Relaxed structures from a DFT study of the hcp Ru(0001) / CsCl-type NiAl(110) junction

They can include metastable forms and reference structures, such as a clean host or a free molecule. Learned potentials proposed many of the starting structures, and made any amorphous part.

The stack (30 Al, 30 Ni and 55 Ru atoms), relaxed in r2SCAN under constraints:
115
Lattice="7.0848 0 0 0.2555 9.8287 0 0 0 32" pbc="T T F"
Ru 3.016 0.598 6.5
Ru 0.462 1.491 6.5
Ru 4.994 2.385 6.5
Ru 2.441 3.278 6.5
Ru 6.973 4.172 6.5
Ru 4.42 5.065 6.5
Ru 1.867 5.959 6.5
Ru 6.399 6.852 6.5
Ru 3.845 7.746 6.5
Ru 1.292 8.639 6.5
Ru 5.824 9.533 6.5
Ru 4.537 0.892 8.631
Ru 1.984 1.785 8.631
Ru 6.516 2.679 8.631
Ru 3.963 3.572 8.631
Ru 1.41 4.466 8.631
Ru 5.942 5.359 8.631
Ru 3.389 6.253 8.631
Ru 0.836 7.146 8.631
Ru 5.367 8.04 8.631
Ru 2.814 8.933 8.631
Ru 0.261 9.827 8.631
Ru 3.015 0.593 10.763
Ru 0.47 1.482 10.759
Ru 4.991 2.381 10.754
Ru 2.446 3.276 10.757
Ru 6.966 4.176 10.758
Ru 4.416 5.07 10.767
Ru 1.858 5.965 10.77
Ru 6.393 6.86 10.778
Ru 3.841 7.747 10.776
Ru 1.29 8.643 10.775
Ru 5.827 9.525 10.77
Ru 4.541 0.887 12.886
Ru 2 1.773 12.892
Ru 6.516 2.669 12.853
Ru 3.971 3.565 12.886
Ru 1.398 4.462 12.865
Ru 5.929 5.368 12.898
Ru 3.368 6.263 12.9
Ru 0.817 7.164 12.915
Ru 5.352 8.045 12.926
Ru 2.806 8.941 12.913
Ru 0.263 9.82 12.921
Ru 2.454 3.337 14.945
Ru 6.961 4.154 14.936
Ru 3.032 0.618 15
Ru 0.485 1.56 14.969
Ru 5.026 2.384 14.967
Ru 4.386 5.102 14.977
Ru 1.819 5.921 14.975
Ru 6.352 6.858 15.016
Ru 1.27 8.652 15.023
Ru 5.819 9.576 15.037
Ru 3.801 7.736 15.051
Al 6.984 0.411 17.148
Al 2.263 2.031 17.115
Al 4.689 3.716 17.124
Al 7.125 5.4 17.133
Ni 4.609 1.194 17.202
Ni 7.013 2.88 17.189
Ni 2.377 4.565 17.202
Ni 4.784 6.235 17.222
Al 2.434 7.01 17.176
Ni 7.175 7.851 17.236
Al 4.852 8.622 17.2
Ni 2.52 9.395 17.221
Ni 3.484 2.888 19.14
Ni 5.915 4.527 19.147
Al 3.429 0.432 19.197
Ni 1.082 1.265 19.176
Al 5.826 2.074 19.169
Al 1.156 3.708 19.157
Al 3.58 5.345 19.178
Ni 1.243 6.153 19.192
Al 5.99 6.99 19.203
Ni 3.64 7.797 19.226
Al 1.298 8.626 19.206
Ni 6.041 9.461 19.219
Al 6.99 0.436 21.208
Ni 4.647 1.252 21.206
Al 2.303 2.069 21.192
Ni 7.046 2.89 21.204
Al 4.706 3.705 21.185
Ni 2.366 4.519 21.201
Al 7.111 5.339 21.197
Ni 4.772 6.16 21.203
Al 2.431 6.975 21.212
Ni 7.181 7.801 21.213
Al 4.841 8.622 21.215
Ni 2.501 9.436 21.213
Al 3.444 0.427 23.215
Ni 1.104 1.246 23.215
Al 5.848 2.065 23.215
Ni 3.508 2.884 23.215
Al 1.168 3.703 23.215
Ni 5.912 4.522 23.215
Al 3.572 5.341 23.215
Ni 1.232 6.16 23.215
Al 5.976 6.98 23.215
Ni 3.636 7.799 23.215
Al 1.296 8.618 23.215
Ni 6.04 9.437 23.215
Al 6.987 0.427 25.23
Ni 4.646 1.246 25.23
Al 2.306 2.065 25.23
Ni 7.051 2.884 25.23
Al 4.71 3.703 25.23
Ni 2.37 4.522 25.23
Al 7.114 5.341 25.23
Ni 4.774 6.16 25.23
Al 2.434 6.98 25.23
Ni 7.178 7.799 25.23
Al 4.838 8.618 25.23
Ni 2.498 9.437 25.23

One of the parted halves (55 Ru atoms), relaxed in r2SCAN with the first 22 atoms held:
55
Lattice="7.0848 0 0 0.2555 9.8287 0 0 0 32" pbc="T T F"
Ru 3.016 0.598 6.5
Ru 0.462 1.491 6.5
Ru 4.994 2.385 6.5
Ru 2.441 3.278 6.5
Ru 6.973 4.172 6.5
Ru 4.42 5.065 6.5
Ru 1.867 5.959 6.5
Ru 6.399 6.852 6.5
Ru 3.845 7.746 6.5
Ru 1.292 8.639 6.5
Ru 5.824 9.533 6.5
Ru 4.537 0.892 8.631
Ru 1.984 1.785 8.631
Ru 6.516 2.679 8.631
Ru 3.963 3.572 8.631
Ru 1.41 4.466 8.631
Ru 5.942 5.359 8.631
Ru 3.389 6.253 8.631
Ru 0.836 7.146 8.631
Ru 5.367 8.04 8.631
Ru 2.814 8.933 8.631
Ru 0.261 9.827 8.631
Ru 3.014 0.597 10.763
Ru 0.461 1.49 10.763
Ru 4.992 2.384 10.763
Ru 2.439 3.278 10.762
Ru 6.971 4.171 10.762
Ru 4.418 5.064 10.762
Ru 1.865 5.958 10.763
Ru 6.397 6.852 10.763
Ru 3.843 7.745 10.762
Ru 1.291 8.639 10.762
Ru 5.822 9.532 10.762
Ru 4.535 0.892 12.912
Ru 1.982 1.786 12.911
Ru 6.514 2.679 12.911
Ru 3.961 3.572 12.91
Ru 1.408 4.465 12.912
Ru 5.939 5.36 12.911
Ru 3.387 6.253 12.911
Ru 0.833 7.146 12.911
Ru 5.366 8.039 12.911
Ru 2.812 8.933 12.911
Ru 0.259 9.827 12.911
Ru 3.004 0.601 14.959
Ru 0.453 1.495 14.96
Ru 4.986 2.388 14.96
Ru 2.434 3.281 14.96
Ru 6.963 4.175 14.959
Ru 4.409 5.069 14.96
Ru 1.856 5.963 14.959
Ru 6.39 6.856 14.96
Ru 3.838 7.749 14.96
Ru 1.284 8.642 14.96
Ru 5.815 9.537 14.959

One of the parted halves (30 Al and 30 Ni atoms), relaxed in r2SCAN with the first 24 atoms held:
60
Lattice="7.0848 0 0 0.2555 9.8287 0 0 0 32" pbc="T T F"
Al 3.444 0.427 23.215
Ni 1.104 1.246 23.215
Al 5.848 2.065 23.215
Ni 3.508 2.884 23.215
Al 1.168 3.703 23.215
Ni 5.912 4.522 23.215
Al 3.572 5.341 23.215
Ni 1.232 6.16 23.215
Al 5.976 6.98 23.215
Ni 3.636 7.799 23.215
Al 1.296 8.618 23.215
Ni 6.04 9.437 23.215
Al 6.987 0.427 25.23
Ni 4.646 1.246 25.23
Al 2.306 2.065 25.23
Ni 7.051 2.884 25.23
Al 4.71 3.703 25.23
Ni 2.37 4.522 25.23
Al 7.114 5.341 25.23
Ni 4.774 6.16 25.23
Al 2.434 6.98 25.23
Ni 7.178 7.799 25.23
Al 4.838 8.618 25.23
Ni 2.498 9.437 25.23
Al 6.988 0.43 17.098
Al 2.307 2.066 17.102
Al 4.712 3.703 17.098
Al 7.118 5.343 17.101
Al 2.435 6.981 17.097
Al 4.837 8.618 17.1
Ni 4.647 1.246 17.285
Ni 7.054 2.886 17.286
Ni 2.373 4.524 17.286
Ni 4.776 6.161 17.283
Ni 7.179 7.8 17.284
Ni 2.497 9.438 17.285
Al 3.444 0.427 19.179
Ni 1.104 1.248 19.219
Al 5.848 2.067 19.178
Ni 3.509 2.885 19.22
Al 1.169 3.705 19.179
Ni 5.913 4.524 19.22
Al 3.574 5.341 19.178
Ni 1.235 6.162 19.219
Al 5.978 6.981 19.179
Ni 3.635 7.798 19.22
Al 1.296 8.619 19.179
Ni 6.041 9.439 19.218
Al 6.987 0.428 21.209
Ni 4.648 1.246 21.198
Al 2.306 2.065 21.209
Ni 7.051 2.885 21.196
Al 4.711 3.704 21.209
Ni 2.37 4.522 21.198
Al 7.114 5.342 21.21
Ni 4.774 6.161 21.196
Al 2.434 6.979 21.21
Ni 7.18 7.801 21.197
Al 4.839 8.618 21.209
Ni 2.5 9.437 21.199
